Relaxed structures from a DFT study of interstitial Cl in amorphous In-Ga-Zn oxide (In:Ga:Zn = 1:3:6)

They can include metastable forms and reference structures, such as a clean host or a free molecule. Learned potentials proposed many of the starting structures, and made any amorphous part.

A periodic cell (ClGa21In7O84Zn42, charge -1), relaxed in r2SCAN:
155
Lattice="12.4841 0 0 0 12.4841 0 0 0 12.4841" pbc="T T T"
O 6.923 3.068 0.111
Zn 1.132 5.197 0.103
Ga 3.6 7.558 0.072
O 0.421 10.762 0.439
Zn 11.354 3.748 0.534
Zn 6.221 4.853 0.586
O 1.515 0.772 0.806
O 9.7 2.712 0.844
Zn 2.274 11.431 0.767
O 2.487 6.217 1.03
O 8.079 0.238 1.289
O 11.292 0.439 1.284
O 9.101 5.563 1.343
In 10.673 6.973 1.334
O 4.942 7.183 1.38
O 0.145 8.094 1.406
O 6.245 10.116 1.421
O 4.749 1.333 1.503
Zn 6.633 1.767 1.53
O 0.637 3.883 1.532
Zn 3.887 3.111 1.643
Ga 9.689 1.129 1.833
Cl 3.006 9.332 1.751
O 5.244 4.484 2.214
Ga 0.477 0.284 2.316
Ga 5.742 8.565 2.277
O 10.188 8.806 2.25
Zn 3.906 5.894 2.445
Zn 1.166 6.764 2.408
Zn 8.859 4.199 2.65
Zn 7.264 11.327 2.59
O 7.346 7.875 2.796
O 2.226 11.943 2.826
Zn 3.964 0.203 2.895
O 7.57 2.602 3.003
In 12.102 9.236 3.091
Ga 1.193 3.293 3.156
O 11.825 6.466 3.157
O 3.028 3.239 3.428
Ga 8.798 8.86 3.397
O 5.757 12.095 3.438
O 0.396 1.692 3.527
O 12.095 11.337 3.455
O 10.517 3.725 3.61
O 9.75 0.828 3.661
Zn 6.258 3.881 3.815
O 2.632 6.567 3.796
O 8.563 10.631 3.812
O 5.013 8.894 3.941
Zn 11.165 2.05 4.33
O 7.821 4.933 4.336
Ga 11.504 5.091 4.266
Zn 10.298 11.432 4.345
Zn 7.267 6.726 4.35
Zn 3.202 8.437 4.382
O 1.452 9.176 4.433
Zn 1.532 11.134 4.379
Zn 8.236 1.682 4.549
O 0.743 4.426 4.626
O 3.909 0.852 4.929
O 8.869 7.723 4.856
Ga 3.684 2.719 5.107
O 11.356 8.922 5.056
Ga 5.508 12.434 5.178
Ga 1.879 5.796 5.322
O 5.431 3.214 5.43
Ga 10.418 7.54 5.737
O 7.103 0.628 5.85
In 5.813 9.161 5.82
O 10.687 5.646 5.873
Zn 8.824 4.758 5.996
O 6.441 7.105 6.118
Zn 0.528 8.827 6.145
O 1.391 11.661 6.142
O 11.357 1.732 6.187
O 8.671 2.805 6.158
O 3.309 5.169 6.289
O 0.708 6.838 6.284
O 3.913 8.213 6.332
O 5.027 11.073 6.321
O 10.233 11.357 6.335
O 2.414 2.478 6.447
Zn 2.644 0.47 6.568
Zn 6.73 2.488 6.719
Zn 4.714 6.406 6.807
O 7.523 9.675 6.915
Zn 12.108 11.927 6.879
Zn 0.493 2.359 6.995
In 8.208 11.672 7.026
Ga 9.948 2.068 7.322
Zn 12.083 5.779 7.45
O 9.973 7.921 7.495
In 7.904 7.538 7.636
Zn 2.667 4.043 7.722
Zn 10.325 9.794 7.674
O 12.286 9.895 7.679
O 8.402 5.426 7.832
O 0.704 4.123 7.889
Zn 3.216 8.904 7.902
O 3.945 0.556 8.016
Ga 4.964 11.515 8.147
O 9.147 0.687 8.203
O 0.335 0.756 8.163
O 6.734 2.737 8.581
O 10.508 3.236 8.606
O 5.386 6.061 8.605
O 6.716 11.854 8.642
O 1.734 8.091 8.737
Zn 5.757 4.27 8.848
O 4.25 10.068 8.985
Ga 9.503 4.702 9.093
O 3.814 3.528 9.196
O 11.172 5.704 9.241
Ga 0.554 9.423 9.279
O 9.428 10.48 9.338
Ga 3.761 1.67 9.477
O 7.252 8.28 9.466
Zn 7.41 10.182 9.555
Zn 6.909 1.122 9.672
Zn 10.058 12.411 9.693
Ga 0.899 0.112 9.76
In 12.347 3.93 9.788
O 1.538 10.859 9.901
Zn 2.163 6.912 10.175
O 2.175 1.297 10.371
In 5.741 7.196 10.384
O 5.154 1.187 10.539
O 1.482 5.149 10.618
O 11.916 8.739 10.595
O 11.725 12.457 10.624
Zn 3.212 10.084 10.684
Zn 11.286 6.827 10.821
O 9.086 4.335 10.856
Zn 9.945 9.356 10.948
O 8.496 1.085 10.989
Zn 3.378 4.436 10.954
O 3.906 6.32 11.068
O 6.962 11.026 11.332
O 12.245 2.884 11.483
O 2.262 8.438 11.481
O 6.732 5.895 11.624
O 4.892 8.804 11.556
Ga 8.554 2.839 11.812
O 9.729 7.6 11.765
Zn 8.582 6.025 11.981
Zn 1.451 2.228 12.108
O 9.852 11.017 12.064
O 3.922 11.419 12.094
Ga 8.305 12.01 12.061
Zn 4.216 0.988 12.164
O 3.265 3.084 12.312
Zn 0.592 8.976 12.269
Ga 5.5 10.392 12.272
Ga 11.545 11.796 12.332
O 11.71 5.691 12.402

A periodic cell (ClGa21In7O84Zn42, charge -1), relaxed in HSE06:
155
Lattice="12.4841 0 0 0 12.4841 0 0 0 12.4841" pbc="T T T"
O 6.931 3.067 0.103
Zn 1.131 5.199 0.11
Ga 3.608 7.562 0.071
O 0.425 10.772 0.412
Zn 11.359 3.749 0.532
Zn 6.218 4.837 0.581
O 1.511 0.772 0.81
O 9.71 2.696 0.827
Zn 2.268 11.429 0.776
O 2.483 6.23 1.029
O 8.084 0.242 1.282
O 11.292 0.431 1.288
In 10.69 6.966 1.337
O 9.126 5.563 1.354
O 4.932 7.2 1.39
O 0.147 8.111 1.418
O 6.236 10.113 1.421
O 4.756 1.33 1.501
Zn 6.643 1.775 1.527
O 0.637 3.882 1.536
Zn 3.883 3.099 1.638
Ga 9.694 1.127 1.827
Cl 3.016 9.336 1.755
O 5.23 4.482 2.209
O 10.191 8.784 2.243
Ga 0.477 0.284 2.315
Ga 5.732 8.575 2.288
Zn 3.902 5.901 2.433
Zn 1.184 6.796 2.419
Zn 7.262 11.328 2.58
Zn 8.859 4.221 2.682
O 7.332 7.876 2.795
O 2.225 11.946 2.824
Zn 3.971 0.2 2.899
O 7.567 2.614 3.006
O 11.838 6.466 3.148
In 12.086 9.232 3.094
Ga 1.19 3.289 3.154
O 3.02 3.213 3.425
Ga 8.792 8.851 3.37
O 12.089 11.324 3.443
O 5.763 12.091 3.442
O 0.387 1.694 3.515
O 10.52 3.74 3.623
O 9.751 0.838 3.653
Zn 6.249 3.881 3.815
O 2.645 6.567 3.808
O 8.575 10.62 3.773
O 5.023 8.907 3.958
Zn 11.165 2.058 4.331
O 7.801 4.944 4.346
Ga 11.516 5.101 4.261
Zn 10.287 11.435 4.34
Zn 7.263 6.741 4.364
Zn 3.21 8.435 4.396
O 1.449 9.163 4.422
Zn 1.518 11.117 4.365
Zn 8.241 1.687 4.546
O 0.751 4.433 4.614
O 8.869 7.731 4.834
O 3.92 0.836 4.932
O 11.358 8.902 5.049
Ga 3.68 2.694 5.097
Ga 5.518 12.424 5.178
Ga 1.889 5.79 5.323
O 5.418 3.2 5.423
Ga 10.398 7.541 5.73
O 7.11 0.617 5.844
In 5.817 9.167 5.833
O 10.689 5.656 5.86
Zn 8.824 4.758 5.999
O 6.446 7.124 6.137
Zn 0.523 8.795 6.132
O 1.403 11.649 6.129
O 11.348 1.762 6.188
O 8.664 2.806 6.162
O 3.311 5.182 6.304
O 0.718 6.817 6.29
O 3.927 8.228 6.348
O 5.04 11.075 6.33
O 10.228 11.352 6.332
O 2.41 2.469 6.433
Zn 2.652 0.459 6.565
Zn 6.726 2.477 6.712
Zn 4.713 6.422 6.833
O 7.525 9.692 6.91
Zn 12.126 11.885 6.881
Zn 0.489 2.342 7.01
In 8.212 11.679 7.031
Ga 9.945 2.076 7.324
Zn 12.077 5.752 7.435
O 9.949 7.923 7.478
In 7.898 7.541 7.647
Zn 2.66 4.03 7.705
Zn 10.319 9.789 7.671
O 12.283 9.871 7.676
O 8.413 5.438 7.834
O 0.699 4.107 7.902
Zn 3.23 8.932 7.913
O 3.943 0.555 8.022
Ga 4.974 11.528 8.149
O 0.336 0.729 8.152
O 9.162 0.683 8.193
O 6.708 2.73 8.57
O 10.502 3.244 8.605
O 5.383 6.055 8.625
O 6.722 11.859 8.644
O 1.756 8.103 8.741
Zn 5.725 4.255 8.857
O 4.254 10.095 8.996
Ga 9.502 4.705 9.095
O 3.795 3.518 9.196
O 11.169 5.703 9.241
Ga 0.557 9.413 9.275
O 9.429 10.473 9.341
Ga 3.75 1.665 9.48
O 7.224 8.281 9.451
Zn 7.413 10.183 9.558
Zn 6.895 1.129 9.676
Zn 10.052 12.404 9.696
Ga 0.891 0.105 9.755
In 12.345 3.955 9.793
O 1.526 10.856 9.889
Zn 2.179 6.926 10.183
O 2.167 1.283 10.364
In 5.748 7.185 10.395
O 5.14 1.191 10.542
O 1.474 5.169 10.618
O 11.928 8.734 10.593
O 11.724 12.473 10.624
Zn 3.205 10.098 10.685
Zn 11.283 6.829 10.822
O 9.072 4.337 10.851
Zn 3.354 4.439 10.946
O 8.486 1.085 10.989
Zn 9.963 9.362 10.963
O 3.913 6.319 11.076
O 6.966 11.019 11.342
O 12.257 2.908 11.472
O 2.276 8.449 11.489
O 4.904 8.792 11.555
O 6.737 5.917 11.65
Ga 8.561 2.838 11.811
O 9.734 7.602 11.767
Zn 8.589 6.029 12.002
Zn 1.449 2.217 12.101
O 9.857 11.036 12.055
O 3.927 11.407 12.102
Ga 8.303 12.014 12.059
Zn 4.216 0.972 12.168
O 3.253 3.091 12.31
Zn 0.6 8.98 12.274
Ga 5.501 10.376 12.27
Ga 11.55 11.81 12.327
O 11.713 5.701 12.405
